Relaxed structures from a DFT study of Y on Hf's site next to a vacancy of O in HfZrO4 (Pc); polar orthorhombic phase, Hf and Zr in alternate (001) planes, on the O site with 2 Hf at 2.04 to 2.13 Å and 1 Zr at 2.17 Å

They can include metastable forms, forms that only their symmetry keeps from distorting, and reference structures, such as a clean host or a free molecule. Many lattices were held, and may come from another functional. Learned potentials proposed many of the starting structures, and made any amorphous part.

A supercell with the defect (23 Hf, 95 O, 1 Y and 24 Zr atoms, charge +1), relaxed in r2SCAN:
143
Lattice="-5.2731 -10.1022 5.0861 -5.25 5.0511 -10.1482 5.2808 -5.0511 -10.1641" pbc="T T T"
Zr -0.122 -1.216 -17.725
O -1.392 -4.868 -16.49
O -1.384 0.19 -16.447
O -0.72 -2.214 -15.937
Hf -2.427 -6.225 -15.236
Hf 0.2 -3.891 -15.24
Hf -2.434 -1.176 -15.214
O -3.834 -5.252 -13.972
O -1.188 -4.847 -13.966
O -3.807 -0.177 -13.962
O -1.17 0.187 -13.945
O -1.897 -7.225 -13.45
O -4.554 -2.886 -13.435
O 0.724 -2.876 -13.443
O -1.923 -2.164 -13.403
O -4.474 -7.89 -13.253
Zr -5.402 -6.215 -12.662
Zr -0.134 -6.228 -12.707
Zr -2.763 -3.869 -12.687
Zr 2.497 -3.875 -12.739
Zr -0.135 -1.186 -12.687
Zr -2.762 1.191 -12.673
Zr -2.752 -8.904 -12.645
O -4.027 -10.296 -11.352
O -1.385 -9.919 -11.389
O -4.02 -5.238 -11.399
O 1.238 -5.215 -11.42
O -1.389 -4.854 -11.411
O 3.843 -4.861 -11.439
O -4.027 -0.192 -11.404
O -1.408 0.187 -11.392
O -5.994 -7.254 -10.883
O -0.716 -7.234 -10.896
O -3.34 -2.854 -10.874
O 2.029 -2.825 -10.93
O -5.979 -2.21 -10.891
O -0.68 -2.196 -10.868
O -3.317 -7.92 -10.79
O -3.33 2.176 -10.843
Hf 0.204 -8.891 -10.205
Hf 2.827 -6.227 -10.162
Hf 0.207 -3.88 -10.165
Hf -2.454 -11.278 -10.135
Hf -5.071 -8.919 -10.128
Hf -2.438 -6.217 -10.144
Hf -5.071 -3.875 -10.141
Hf -2.442 -1.179 -10.15
Hf -5.07 1.177 -10.144
O -1.189 -9.851 -8.896
O -3.818 -5.236 -8.882
O 1.436 -5.233 -8.895
O -6.453 -4.862 -8.881
O -1.164 -4.853 -8.892
O -3.821 -0.203 -8.887
O -6.453 0.173 -8.889
O -1.2 0.179 -8.873
O -3.802 -10.293 -8.832
O 4.01 -4.976 -8.805
O 0.712 -7.931 -8.381
O 3.344 -7.276 -8.366
O 0.811 -2.804 -8.427
O -7.19 -2.173 -8.366
O -1.905 -2.191 -8.351
O -1.865 -12.27 -8.319
O -4.54 -7.939 -8.301
O -7.18 -7.225 -8.347
O -1.935 -7.211 -8.331
O -4.549 -2.885 -8.346
O -4.565 2.148 -8.323
Zr -0.067 -11.19 -7.789
Zr -2.779 -8.91 -7.573
Zr 2.498 -8.908 -7.611
Zr -0.142 -6.252 -7.623
Zr -5.411 -6.22 -7.612
Zr -8.051 -3.856 -7.588
Zr -2.768 -3.874 -7.603
Zr 2.516 -3.897 -7.632
Zr -5.411 -1.192 -7.613
Zr -0.161 -1.19 -7.592
Zr -2.78 1.179 -7.614
O 1.187 -10.274 -6.364
O -4.093 -10.254 -6.287
O -1.386 -10.272 -6.311
O -9.218 -5.302 -6.337
O -4.022 -5.259 -6.325
O 1.239 -5.245 -6.342
O -1.386 -4.893 -6.331
O -6.65 -4.834 -6.314
O -4.037 -0.197 -6.33
O -1.406 0.185 -6.323
O -0.768 -7.352 -5.856
O 1.914 -2.832 -5.858
O -8.725 -2.719 -5.877
O -3.336 -7.947 -5.751
O 1.902 -7.908 -5.79
O -5.99 -7.226 -5.799
O -3.355 -2.864 -5.799
O -6.003 -2.207 -5.796
O -0.73 -2.221 -5.817
O -3.351 2.198 -5.783
Hf 0.18 -8.95 -5.058
Hf -7.721 -6.212 -5.062
Hf -2.453 -6.227 -5.076
Hf -5.083 -3.884 -5.069
Hf 0.199 -3.877 -5.082
Hf -2.452 -1.186 -5.075
Y 0.166 -14.015 -4.975
Hf -2.649 -11.209 -4.977
Hf -5.14 -8.887 -5.049
O -1.259 -9.901 -3.806
O -3.824 -5.236 -3.818
O -6.461 -4.863 -3.794
O -1.182 -4.87 -3.828
O -3.842 -0.204 -3.82
O -1.199 0.18 -3.817
O -3.882 -10.241 -3.744
O -9.073 -5.268 -3.732
O -1.753 -12.405 -3.537
O -4.57 -7.907 -3.251
O -7.186 -7.24 -3.258
O -1.93 -7.199 -3.264
O -4.56 -2.881 -3.267
O 0.718 -2.861 -3.293
O -1.919 -2.175 -3.281
Zr -2.773 -3.865 -2.553
Zr -2.788 -8.862 -2.493
Zr -5.421 -6.221 -2.518
Zr -0.133 -6.224 -2.542
Zr -0.134 -1.171 -2.524
O -4.025 -5.229 -1.265
O -1.389 -4.851 -1.266
O -4.053 -10.283 -1.233
O -1.421 -9.924 -1.248
O -3.368 -7.891 -0.7
O -5.987 -7.226 -0.677
O -3.356 -2.84 -0.741
O -0.714 -2.182 -0.712
Hf -2.472 -11.269 0.018
Hf -5.105 -8.929 0.011
Hf -2.424 -6.218 -0.019
O -3.833 -5.225 1.23
O -3.839 -10.258 1.27
O -4.601 -7.929 1.83
